Relaxed crystal structures

ScV2O6 (P21), relaxed in r2SCAN+U:
{"group": "P2_1", "cell": {"a": 4.616, "b": 4.623, "c": 8.971, "beta": 90.15}, "sites": [["Sc", "2a", 0.7425, 0, 0.7594], ["V", "2a", 0.7445, 0.0322, 0.0887], ["V", "2a", 0.7416, 0.9517, 0.4165], ["O", "2a", 0.0668, 0.3219, 0.7372], ["O", "2a", 0.4278, 0.698, 0.7381], ["O", "2a", 0.0362, 0.2915, 0.0737], ["O", "2a", 0.4633, 0.7286, 0.074], ["O", "2a", 0.0592, 0.3232, 0.4354], ["O", "2a", 0.4527, 0.7151, 0.4281]]}

NbV3O8 (Amm2), relaxed in HSE06:
{"group": "Amm2", "cell": {"a": 5.996, "b": 6.393, "c": 6.52}, "sites": [["Nb", "2a", 0, 0, 0], ["V", "2b", 0.5, 0, 0.0379], ["V", "4c", 0.2568, 0, 0.5097], ["O", "4c", 0.2462, 0, 0.2412], ["O", "4c", 0.2489, 0, 0.8322], ["O", "4d", 0, 0.1945, 0.541], ["O", "4e", 0.5, 0.1921, 0.5354]]}
